Relaxed structures from a DFT study of Nb at the coincidence interface of Mo(110) with Ta-terminated WC-type TaN(0001)

They can include metastable forms and reference structures, such as a clean host or a free molecule. Learned potentials proposed many of the starting structures, and made any amorphous part.

A periodic cell (Mo89N42NbTa56), relaxed in r2SCAN with the first 43 atoms held:
188
Lattice="0 7.7175 0 -13.6428 0 0 -0.8689 -1.413 24.5561" pbc="T T T"
Mo -1.758 2.197 0.004
N -2.921 0.584 20.647
N -0.978 2.755 20.648
N -3.889 3.339 20.65
N -1.952 5.534 20.647
N -7.773 -1.166 20.66
N -10.701 -0.664 20.681
N -13.643 -0.034 20.654
N -5.828 1.098 20.654
N -8.746 1.564 20.668
N -11.68 2.104 20.679
N -6.8 3.826 20.656
N -9.723 4.302 20.677
N -12.662 4.89 20.669
N -4.857 6.083 20.653
Ta -3.247 -0.994 22.13
Ta -6.16 -0.54 22.134
Ta -9.056 -0.163 22.14
Ta -11.999 0.39 22.127
Ta -1.297 1.133 22.113
Ta -4.219 1.757 22.135
Ta -7.124 2.152 22.134
Ta -10.029 2.562 22.143
Ta -12.984 3.204 22.12
Ta -2.275 3.939 22.121
Ta -5.192 4.478 22.135
Ta -8.088 4.849 22.136
Ta -11.01 5.319 22.138
Ta -13.963 6.031 22.116
Mo -5.319 0.777 24.472
Mo -13.533 0.854 24.507
Mo -8.064 0.914 24.455
Mo -10.793 0.975 24.521
Mo -3.522 3.332 24.538
Mo -14.448 3.413 24.513
Mo -6.231 3.389 24.458
Mo -11.696 3.512 24.545
Mo -8.98 3.528 24.464
Mo -4.416 5.9 24.501
Mo -12.614 6.034 24.532
Mo -7.147 6.01 24.453
Mo -1.721 5.962 24.546
Mo -9.89 6.125 24.488
Mo -8.101 1.01 2.147
Mo -5.385 0.982 2.135
Mo -6.291 3.565 2.131
Mo -7.196 6.148 2.136
Mo -13.562 0.985 2.214
Mo -10.835 1.014 2.18
Mo -2.658 0.964 2.177
Mo -3.571 3.54 2.164
Mo -0.827 3.545 2.2
Mo -11.746 3.58 2.2
Mo -9.007 3.587 2.158
Mo -12.657 6.142 2.214
Mo -4.481 6.119 2.15
Mo -1.741 6.111 2.187
Mo -9.919 6.161 2.169
Mo -12.65 2.279 4.407
Mo -9.917 2.287 4.404
Mo -7.2 2.28 4.381
Mo -4.482 2.268 4.38
Mo -1.751 2.273 4.402
Mo -5.389 4.845 4.378
Mo -2.663 4.84 4.394
Mo -13.567 4.851 4.407
Mo -10.826 4.857 4.402
Mo -8.106 4.858 4.386
Mo -11.736 7.427 4.404
Mo -9.013 7.434 4.394
Mo -6.299 7.422 4.384
Mo -3.572 7.411 4.387
Mo -0.84 7.422 4.406
Mo -13.56 0.989 6.623
Mo -10.834 0.998 6.639
Mo -8.108 0.993 6.643
Mo -5.384 0.984 6.63
Mo -2.664 0.989 6.617
Mo -11.739 3.567 6.632
Mo -9.019 3.56 6.632
Mo -6.291 3.555 6.634
Mo -3.572 3.556 6.615
Mo -0.834 3.563 6.622
Mo -12.649 6.139 6.624
Mo -9.926 6.147 6.64
Mo -7.196 6.144 6.628
Mo -4.48 6.129 6.622
Mo -1.751 6.133 6.62
Mo -3.562 -0.319 8.841
Mo -0.837 -0.299 8.811
Mo -12.662 2.294 8.845
Mo -1.74 2.266 8.815
Mo -2.654 4.827 8.83
Mo -13.568 4.861 8.824
Mo -11.747 -0.271 8.863
Mo -9.021 -0.267 8.897
Mo -6.29 -0.305 8.881
Mo -4.474 2.249 8.852
Mo -9.92 2.289 8.886
Mo -7.189 2.254 8.896
Mo -5.366 4.825 8.863
Mo -10.849 4.873 8.871
Nb -8.105 4.853 8.902
Mo -2.668 0.929 11.03
Mo -3.568 3.466 11.034
Mo -12.653 6.198 11.047
Mo -5.355 0.883 11.103
Mo -13.572 1.002 11.066
Mo -8.098 1.004 11.138
Mo -10.847 1.105 11.094
Mo -6.264 3.482 11.129
Mo -9.026 3.619 11.148
Mo -0.843 3.552 11.083
Mo -11.745 3.665 11.06
Mo -4.464 6.023 11.064
Mo -7.174 6.108 11.149
Mo -1.755 6.104 11.063
Mo -9.935 6.237 11.125
Ta -6.167 -0.503 13.46
Ta -9.063 -0.13 13.459
Ta -11.992 0.367 13.459
Ta -1.299 1.097 13.477
Ta -4.225 1.77 13.461
Ta -7.132 2.192 13.464
Ta -10.028 2.581 13.453
Ta -12.981 3.164 13.47
Ta -2.276 3.914 13.478
Ta -5.196 4.506 13.461
Ta -8.097 4.887 13.463
Ta -11.007 5.318 13.454
Ta -13.964 5.987 13.474
Ta -3.252 6.715 13.467
N -10.7 -0.662 14.917
N -13.639 -0.054 14.929
N -2.926 0.581 14.945
N -5.83 1.113 14.943
N -8.746 1.579 14.935
N -11.678 2.095 14.912
N -0.976 2.74 14.941
N -3.893 3.343 14.947
N -6.801 3.842 14.942
N -9.722 4.313 14.926
N -12.658 4.871 14.917
N -1.953 5.525 14.945
N -4.861 6.092 14.944
N -7.775 6.568 14.94
Ta -12.009 0.478 16.349
Ta -11.034 5.434 16.35
Ta -6.163 -0.565 16.356
Ta -9.084 -0.065 16.354
Ta -1.292 1.08 16.355
Ta -4.216 1.657 16.357
Ta -7.136 2.174 16.356
Ta -10.059 2.681 16.351
Ta -12.983 3.248 16.351
Ta -2.267 3.852 16.358
Ta -5.19 4.408 16.357
Ta -8.11 4.912 16.355
Ta -13.958 6.023 16.353
Ta -3.242 6.617 16.357
N -10.708 -0.623 17.797
N -13.632 -0.04 17.794
N -2.915 0.549 17.796
N -5.835 1.085 17.799
N -8.758 1.593 17.799
N -11.682 2.139 17.796
N -0.964 2.732 17.795
N -3.889 3.307 17.798
N -6.809 3.827 17.799
N -9.733 4.34 17.799
N -12.657 4.906 17.795
N -1.94 5.502 17.796
N -4.862 6.058 17.798
N -7.783 6.568 17.8
Ta -3.241 -1.1 19.238
Ta -6.162 -0.572 19.241
Ta -9.085 -0.07 19.244
Ta -12.008 0.483 19.241
Ta -1.291 1.085 19.235
Ta -4.215 1.655 19.239
Ta -7.135 2.167 19.241
Ta -10.059 2.678 19.246
Ta -12.983 3.255 19.239
Ta -2.267 3.854 19.236
Ta -5.189 4.403 19.24
Ta -8.11 4.905 19.243
Ta -11.034 5.435 19.244
Ta -13.959 6.029 19.237

A periodic cell (Mo89N42NbTa56), relaxed in r2SCAN with the first 43 atoms held:
188
Lattice="0 7.7175 0 -13.6428 0 0 -0.8689 -1.413 24.5561" pbc="T T T"
Mo -1.758 2.197 0.004
N -2.921 0.584 20.647
N -0.978 2.755 20.648
N -3.889 3.339 20.65
N -1.952 5.534 20.647
N -7.773 -1.166 20.66
N -10.701 -0.664 20.681
N -13.643 -0.034 20.654
N -5.828 1.098 20.654
N -8.746 1.564 20.668
N -11.68 2.104 20.679
N -6.8 3.826 20.656
N -9.723 4.302 20.677
N -12.662 4.89 20.669
N -4.857 6.083 20.653
Ta -3.247 -0.994 22.13
Ta -6.16 -0.54 22.134
Ta -9.056 -0.163 22.14
Ta -11.999 0.39 22.127
Ta -1.297 1.133 22.113
Ta -4.219 1.757 22.135
Ta -7.124 2.152 22.134
Ta -10.029 2.562 22.143
Ta -12.984 3.204 22.12
Ta -2.275 3.939 22.121
Ta -5.192 4.478 22.135
Ta -8.088 4.849 22.136
Ta -11.01 5.319 22.138
Ta -13.963 6.031 22.116
Mo -5.319 0.777 24.472
Mo -13.533 0.854 24.507
Mo -8.064 0.914 24.455
Mo -10.793 0.975 24.521
Mo -3.522 3.332 24.538
Mo -14.448 3.413 24.513
Mo -6.231 3.389 24.458
Mo -11.696 3.512 24.545
Mo -8.98 3.528 24.464
Mo -4.416 5.9 24.501
Mo -12.614 6.034 24.532
Mo -7.147 6.01 24.453
Mo -1.721 5.962 24.546
Mo -9.89 6.125 24.488
Mo -8.101 1.011 2.145
Mo -5.385 0.981 2.136
Mo -6.291 3.565 2.131
Mo -7.196 6.148 2.137
Mo -4.479 6.119 2.148
Mo -13.561 0.985 2.214
Mo -10.833 1.014 2.182
Mo -2.657 0.965 2.176
Mo -3.572 3.541 2.166
Mo -0.827 3.545 2.2
Mo -11.747 3.58 2.198
Mo -9.007 3.587 2.157
Mo -12.656 6.142 2.214
Mo -1.741 6.111 2.187
Mo -9.919 6.161 2.168
Mo -12.649 2.28 4.406
Mo -9.919 2.288 4.399
Mo -7.202 2.282 4.381
Mo -4.48 2.268 4.379
Mo -1.751 2.273 4.402
Mo -5.392 4.846 4.384
Mo -2.661 4.84 4.394
Mo -13.567 4.851 4.407
Mo -10.825 4.858 4.403
Mo -8.108 4.86 4.387
Mo -11.735 7.426 4.407
Mo -9.01 7.434 4.398
Mo -6.296 7.422 4.379
Mo -3.571 7.41 4.385
Mo -0.837 7.422 4.406
Mo -13.559 0.992 6.624
Mo -10.83 0.999 6.64
Mo -8.112 0.985 6.63
Mo -5.384 0.98 6.627
Mo -2.661 0.987 6.614
Mo -11.739 3.572 6.631
Mo -9.018 3.572 6.641
Mo -6.29 3.568 6.624
Mo -3.571 3.56 6.616
Mo -0.832 3.561 6.622
Mo -12.646 6.137 6.627
Mo -9.925 6.143 6.644
Mo -7.202 6.135 6.641
Mo -4.476 6.129 6.621
Mo -1.749 6.136 6.619
Mo -3.559 -0.324 8.843
Mo -0.834 -0.294 8.81
Mo -4.457 2.249 8.849
Mo -12.655 2.298 8.845
Mo -1.744 2.265 8.815
Mo -2.647 4.831 8.83
Mo -13.572 4.86 8.825
Mo -11.744 -0.275 8.861
Mo -9.013 -0.289 8.896
Mo -6.283 -0.327 8.882
Mo -9.939 2.298 8.884
Nb -7.198 2.269 8.897
Mo -5.384 4.834 8.864
Mo -10.831 4.873 8.875
Mo -8.115 4.868 8.901
Mo -2.665 0.928 11.033
Mo -3.568 3.469 11.032
Mo -12.651 6.196 11.043
Mo -5.358 0.879 11.107
Mo -13.57 1.006 11.065
Mo -8.107 0.996 11.15
Mo -10.843 1.106 11.093
Mo -6.259 3.49 11.14
Mo -0.841 3.549 11.082
Mo -9.019 3.626 11.138
Mo -11.746 3.668 11.061
Mo -4.459 6.022 11.066
Mo -7.181 6.099 11.135
Mo -1.753 6.108 11.065
Mo -9.938 6.233 11.121
Ta -6.168 -0.503 13.463
Ta -9.06 -0.132 13.457
Ta -11.991 0.365 13.458
Ta -1.299 1.096 13.477
Ta -4.224 1.769 13.462
Ta -7.135 2.193 13.464
Ta -10.032 2.583 13.455
Ta -12.982 3.164 13.47
Ta -2.276 3.915 13.477
Ta -5.197 4.505 13.459
Ta -8.098 4.886 13.463
Ta -11.007 5.317 13.452
Ta -13.964 5.986 13.474
Ta -3.254 6.716 13.468
N -10.7 -0.662 14.916
N -13.639 -0.055 14.928
N -2.926 0.581 14.946
N -5.83 1.112 14.943
N -8.748 1.579 14.934
N -11.678 2.094 14.913
N -0.977 2.739 14.941
N -3.894 3.343 14.947
N -6.802 3.842 14.942
N -9.723 4.313 14.926
N -12.657 4.871 14.917
N -1.954 5.525 14.944
N -4.861 6.092 14.945
N -7.774 6.569 14.94
Ta -12.009 0.478 16.349
Ta -11.034 5.434 16.349
Ta -6.163 -0.565 16.357
Ta -9.085 -0.065 16.353
Ta -1.292 1.08 16.355
Ta -4.217 1.657 16.357
Ta -7.136 2.174 16.356
Ta -10.059 2.68 16.352
Ta -12.983 3.248 16.352
Ta -2.268 3.852 16.357
Ta -5.19 4.408 16.357
Ta -8.11 4.913 16.355
Ta -13.959 6.023 16.352
Ta -3.242 6.617 16.357
N -10.708 -0.623 17.797
N -13.633 -0.041 17.794
N -2.915 0.549 17.797
N -5.835 1.085 17.799
N -8.758 1.593 17.799
N -11.682 2.138 17.796
N -0.965 2.732 17.795
N -3.889 3.307 17.798
N -6.809 3.827 17.799
N -9.734 4.34 17.799
N -12.658 4.906 17.795
N -1.94 5.502 17.796
N -4.862 6.058 17.798
N -7.784 6.568 17.8
Ta -3.241 -1.1 19.238
Ta -6.162 -0.572 19.241
Ta -9.085 -0.071 19.244
Ta -12.008 0.482 19.241
Ta -1.292 1.085 19.235
Ta -4.215 1.655 19.239
Ta -7.136 2.167 19.241
Ta -10.059 2.678 19.246
Ta -12.983 3.254 19.239
Ta -2.267 3.854 19.236
Ta -5.189 4.403 19.24
Ta -8.11 4.905 19.243
Ta -11.034 5.435 19.244
Ta -13.959 6.029 19.237

A periodic cell (Mo89N42NbTa56), relaxed in r2SCAN with the first 43 atoms held:
188
Lattice="0 7.7175 0 -13.6428 0 0 -0.8689 -1.413 24.5561" pbc="T T T"
Mo -1.758 2.197 0.004
N -2.921 0.584 20.647
N -0.978 2.755 20.648
N -3.889 3.339 20.65
N -1.952 5.534 20.647
N -7.773 -1.166 20.66
N -10.701 -0.664 20.681
N -13.643 -0.034 20.654
N -5.828 1.098 20.654
N -8.746 1.564 20.668
N -11.68 2.104 20.679
N -6.8 3.826 20.656
N -9.723 4.302 20.677
N -12.662 4.89 20.669
N -4.857 6.083 20.653
Ta -3.247 -0.994 22.13
Ta -6.16 -0.54 22.134
Ta -9.056 -0.163 22.14
Ta -11.999 0.39 22.127
Ta -1.297 1.133 22.113
Ta -4.219 1.757 22.135
Ta -7.124 2.152 22.134
Ta -10.029 2.562 22.143
Ta -12.984 3.204 22.12
Ta -2.275 3.939 22.121
Ta -5.192 4.478 22.135
Ta -8.088 4.849 22.136
Ta -11.01 5.319 22.138
Ta -13.963 6.031 22.116
Mo -5.319 0.777 24.472
Mo -13.533 0.854 24.507
Mo -8.064 0.914 24.455
Mo -10.793 0.975 24.521
Mo -3.522 3.332 24.538
Mo -14.448 3.413 24.513
Mo -6.231 3.389 24.458
Mo -11.696 3.512 24.545
Mo -8.98 3.528 24.464
Mo -4.416 5.9 24.501
Mo -12.614 6.034 24.532
Mo -7.147 6.01 24.453
Mo -1.721 5.962 24.546
Mo -9.89 6.125 24.488
Mo -8.101 1.011 2.145
Mo -5.385 0.982 2.135
Mo -6.292 3.566 2.132
Mo -7.195 6.149 2.134
Mo -4.481 6.119 2.149
Mo -13.561 0.985 2.215
Mo -10.834 1.015 2.182
Mo -2.66 0.965 2.177
Mo -3.573 3.541 2.165
Mo -0.829 3.546 2.2
Mo -11.748 3.581 2.199
Mo -9.008 3.587 2.158
Mo -12.658 6.142 2.213
Mo -1.742 6.112 2.187
Mo -9.919 6.161 2.171
Mo -12.653 2.282 4.404
Mo -9.918 2.287 4.398
Mo -7.201 2.281 4.38
Mo -4.484 2.271 4.382
Mo -1.753 2.275 4.402
Mo -5.392 4.848 4.381
Mo -2.665 4.842 4.393
Mo -13.569 4.854 4.405
Mo -10.827 4.858 4.403
Mo -8.107 4.857 4.392
Mo -11.735 7.428 4.409
Mo -9.009 7.432 4.393
Mo -6.298 7.423 4.38
Mo -3.573 7.413 4.386
Mo -0.841 7.424 4.407
Mo -13.563 0.99 6.621
Mo -10.836 0.993 6.625
Mo -8.104 0.993 6.64
Mo -5.388 0.982 6.629
Mo -2.668 0.991 6.618
Mo -11.743 3.574 6.629
Mo -9.008 3.581 6.63
Mo -6.295 3.562 6.638
Mo -3.576 3.558 6.619
Mo -0.839 3.566 6.617
Mo -12.653 6.137 6.624
Mo -9.922 6.147 6.643
Mo -7.199 6.139 6.641
Mo -4.483 6.13 6.623
Mo -1.754 6.135 6.619
Mo -3.565 -0.319 8.841
Mo -0.842 -0.298 8.809
Mo -12.682 2.303 8.843
Mo -1.74 2.267 8.814
Mo -2.655 4.828 8.83
Mo -13.578 4.865 8.826
Mo -11.747 -0.276 8.861
Mo -9.002 -0.293 8.897
Mo -6.29 -0.31 8.88
Nb -9.921 2.301 8.889
Mo -7.178 2.271 8.892
Mo -4.484 2.252 8.85
Mo -5.386 4.833 8.862
Mo -10.838 4.892 8.873
Mo -8.103 4.865 8.9
Mo -2.672 0.935 11.029
Mo -3.574 3.471 11.029
Mo -12.657 6.201 11.045
Mo -5.36 0.884 11.101
Mo -13.576 1.008 11.066
Mo -8.093 1.005 11.139
Mo -10.855 1.11 11.111
Mo -6.268 3.489 11.123
Mo -9.013 3.638 11.146
Mo -0.848 3.555 11.087
Mo -11.747 3.673 11.066
Mo -4.468 6.027 11.061
Mo -7.177 6.104 11.134
Mo -1.759 6.109 11.065
Mo -9.934 6.241 11.123
Ta -6.166 -0.501 13.461
Ta -9.057 -0.13 13.459
Ta -11.987 0.362 13.457
Ta -1.298 1.093 13.476
Ta -4.222 1.769 13.46
Ta -7.13 2.193 13.463
Ta -10.029 2.584 13.456
Ta -12.979 3.161 13.47
Ta -2.275 3.911 13.477
Ta -5.195 4.506 13.458
Ta -8.094 4.886 13.46
Ta -11.005 5.317 13.452
Ta -13.963 5.983 13.473
Ta -3.251 6.713 13.467
N -10.697 -0.663 14.917
N -13.638 -0.057 14.927
N -2.925 0.58 14.945
N -5.829 1.112 14.942
N -8.745 1.579 14.934
N -11.676 2.094 14.912
N -0.976 2.737 14.941
N -3.893 3.342 14.946
N -6.8 3.842 14.941
N -9.721 4.312 14.925
N -12.656 4.869 14.916
N -1.952 5.523 14.944
N -4.86 6.091 14.944
N -7.772 6.569 14.94
Ta -12.008 0.477 16.349
Ta -11.033 5.433 16.349
Ta -6.162 -0.566 16.356
Ta -9.083 -0.065 16.353
Ta -1.291 1.079 16.354
Ta -4.215 1.657 16.356
Ta -7.135 2.174 16.356
Ta -10.058 2.68 16.351
Ta -12.982 3.247 16.351
Ta -2.266 3.851 16.357
Ta -5.189 4.407 16.356
Ta -8.109 4.912 16.355
Ta -13.957 6.022 16.352
Ta -3.241 6.616 16.356
N -10.707 -0.624 17.797
N -13.632 -0.041 17.794
N -2.914 0.548 17.796
N -5.835 1.085 17.799
N -8.757 1.593 17.799
N -11.682 2.138 17.796
N -0.964 2.731 17.795
N -3.888 3.306 17.797
N -6.808 3.827 17.799
N -9.732 4.34 17.798
N -12.657 4.905 17.795
N -1.939 5.502 17.796
N -4.861 6.057 17.798
N -7.782 6.567 17.799
Ta -3.241 -1.101 19.238
Ta -6.162 -0.572 19.241
Ta -9.084 -0.071 19.244
Ta -12.008 0.482 19.241
Ta -1.291 1.085 19.235
Ta -4.215 1.655 19.239
Ta -7.135 2.167 19.241
Ta -10.059 2.678 19.246
Ta -12.982 3.254 19.239
Ta -2.267 3.854 19.236
Ta -5.188 4.403 19.24
Ta -8.11 4.905 19.243
Ta -11.034 5.434 19.244
Ta -13.958 6.029 19.237

A periodic cell (Mo89N42NbTa56), relaxed in r2SCAN with the first 43 atoms held:
188
Lattice="0 7.7175 0 -13.6428 0 0 -0.8689 -1.413 24.5561" pbc="T T T"
Mo -1.758 2.197 0.004
N -2.921 0.584 20.647
N -0.978 2.755 20.648
N -3.889 3.339 20.65
N -1.952 5.534 20.647
N -7.773 -1.166 20.66
N -10.701 -0.664 20.681
N -13.643 -0.034 20.654
N -5.828 1.098 20.654
N -8.746 1.564 20.668
N -11.68 2.104 20.679
N -6.8 3.826 20.656
N -9.723 4.302 20.677
N -12.662 4.89 20.669
N -4.857 6.083 20.653
Ta -3.247 -0.994 22.13
Ta -6.16 -0.54 22.134
Ta -9.056 -0.163 22.14
Ta -11.999 0.39 22.127
Ta -1.297 1.133 22.113
Ta -4.219 1.757 22.135
Ta -7.124 2.152 22.134
Ta -10.029 2.562 22.143
Ta -12.984 3.204 22.12
Ta -2.275 3.939 22.121
Ta -5.192 4.478 22.135
Ta -8.088 4.849 22.136
Ta -11.01 5.319 22.138
Ta -13.963 6.031 22.116
Mo -5.319 0.777 24.472
Mo -13.533 0.854 24.507
Mo -8.064 0.914 24.455
Mo -10.793 0.975 24.521
Mo -3.522 3.332 24.538
Mo -14.448 3.413 24.513
Mo -6.231 3.389 24.458
Mo -11.696 3.512 24.545
Mo -8.98 3.528 24.464
Mo -4.416 5.9 24.501
Mo -12.614 6.034 24.532
Mo -7.147 6.01 24.453
Mo -1.721 5.962 24.546
Mo -9.89 6.125 24.488
Mo -8.101 1.011 2.146
Mo -5.386 0.982 2.137
Mo -6.29 3.565 2.13
Mo -7.196 6.148 2.135
Mo -4.48 6.119 2.148
Mo -13.563 0.984 2.214
Mo -10.834 1.015 2.182
Mo -2.659 0.965 2.177
Mo -3.572 3.54 2.165
Mo -0.828 3.545 2.2
Mo -11.748 3.58 2.198
Mo -9.008 3.586 2.16
Mo -12.656 6.141 2.215
Mo -1.742 6.111 2.187
Mo -9.919 6.16 2.169
Mo -12.652 2.281 4.405
Mo -9.92 2.288 4.399
Mo -7.203 2.28 4.387
Mo -4.483 2.269 4.383
Mo -1.753 2.273 4.402
Mo -5.391 4.845 4.38
Mo -2.663 4.84 4.394
Mo -13.568 4.851 4.407
Mo -10.824 4.856 4.408
Mo -8.104 4.856 4.386
Mo -11.738 7.426 4.403
Mo -9.011 7.432 4.393
Mo -6.296 7.422 4.378
Mo -3.573 7.411 4.386
Mo -0.84 7.423 4.406
Mo -13.563 0.992 6.62
Mo -10.834 1.003 6.636
Mo -8.102 1.003 6.63
Mo -5.387 0.984 6.631
Mo -2.666 0.987 6.618
Mo -11.743 3.567 6.632
Mo -9.014 3.569 6.645
Mo -6.292 3.56 6.637
Mo -3.575 3.559 6.618
Mo -0.835 3.561 6.622
Mo -12.649 6.136 6.625
Mo -9.927 6.135 6.63
Mo -7.198 6.132 6.638
Mo -4.48 6.125 6.621
Mo -1.753 6.135 6.62
Mo -3.569 -0.323 8.842
Mo -0.834 -0.297 8.81
Mo -12.665 2.299 8.847
Mo -4.476 2.253 8.85
Mo -1.744 2.262 8.816
Mo -2.651 4.828 8.83
Mo -13.576 4.857 8.824
Mo -11.765 -0.27 8.86
Nb -9.013 -0.282 8.899
Mo -6.273 -0.313 8.879
Mo -9.928 2.313 8.886
Mo -7.196 2.278 8.895
Mo -8.095 4.839 8.901
Mo -5.383 4.826 8.865
Mo -10.831 4.864 8.873
Mo -2.67 0.927 11.029
Mo -3.571 3.469 11.032
Mo -12.653 6.196 11.045
Mo -5.36 0.884 11.101
Mo -13.574 1.004 11.07
Mo -10.844 1.11 11.098
Mo -6.262 3.486 11.126
Mo -0.845 3.548 11.084
Mo -9.016 3.626 11.136
Mo -11.749 3.665 11.061
Mo -4.463 6.02 11.066
Mo -7.177 6.099 11.138
Mo -1.757 6.107 11.064
Mo -9.944 6.233 11.136
Mo -8.092 1.014 11.15
Ta -6.166 -0.502 13.463
Ta -9.061 -0.129 13.461
Ta -11.991 0.367 13.46
Ta -1.299 1.097 13.477
Ta -4.223 1.77 13.46
Ta -7.131 2.192 13.461
Ta -10.031 2.583 13.455
Ta -12.982 3.165 13.47
Ta -2.276 3.914 13.477
Ta -5.196 4.507 13.459
Ta -8.094 4.886 13.463
Ta -11.003 5.315 13.451
Ta -13.964 5.986 13.473
Ta -3.252 6.715 13.468
N -10.699 -0.662 14.917
N -13.639 -0.055 14.929
N -2.926 0.581 14.946
N -5.829 1.112 14.942
N -8.747 1.579 14.934
N -11.677 2.095 14.913
N -0.976 2.74 14.941
N -3.893 3.343 14.946
N -6.8 3.842 14.942
N -9.721 4.313 14.926
N -12.657 4.871 14.916
N -1.953 5.525 14.944
N -4.86 6.092 14.945
N -7.773 6.569 14.94
Ta -12.008 0.478 16.35
Ta -11.034 5.434 16.349
Ta -6.162 -0.565 16.357
Ta -9.084 -0.065 16.354
Ta -1.291 1.08 16.355
Ta -4.216 1.657 16.356
Ta -7.136 2.174 16.356
Ta -10.058 2.681 16.352
Ta -12.982 3.248 16.352
Ta -2.267 3.852 16.357
Ta -5.189 4.408 16.357
Ta -8.109 4.912 16.355
Ta -13.958 6.023 16.352
Ta -3.242 6.617 16.357
N -10.708 -0.623 17.797
N -13.632 -0.041 17.794
N -2.915 0.549 17.796
N -5.835 1.086 17.799
N -8.758 1.593 17.799
N -11.682 2.138 17.796
N -0.964 2.732 17.795
N -3.889 3.307 17.798
N -6.809 3.827 17.799
N -9.733 4.34 17.799
N -12.657 4.906 17.795
N -1.939 5.502 17.796
N -4.862 6.058 17.798
N -7.783 6.568 17.8
Ta -3.241 -1.1 19.238
Ta -6.162 -0.572 19.241
Ta -9.084 -0.07 19.244
Ta -12.008 0.482 19.241
Ta -1.291 1.085 19.235
Ta -4.215 1.655 19.239
Ta -7.135 2.167 19.241
Ta -10.059 2.678 19.246
Ta -12.983 3.254 19.239
Ta -2.267 3.854 19.236
Ta -5.189 4.403 19.24
Ta -8.11 4.905 19.243
Ta -11.034 5.435 19.244
Ta -13.958 6.029 19.237
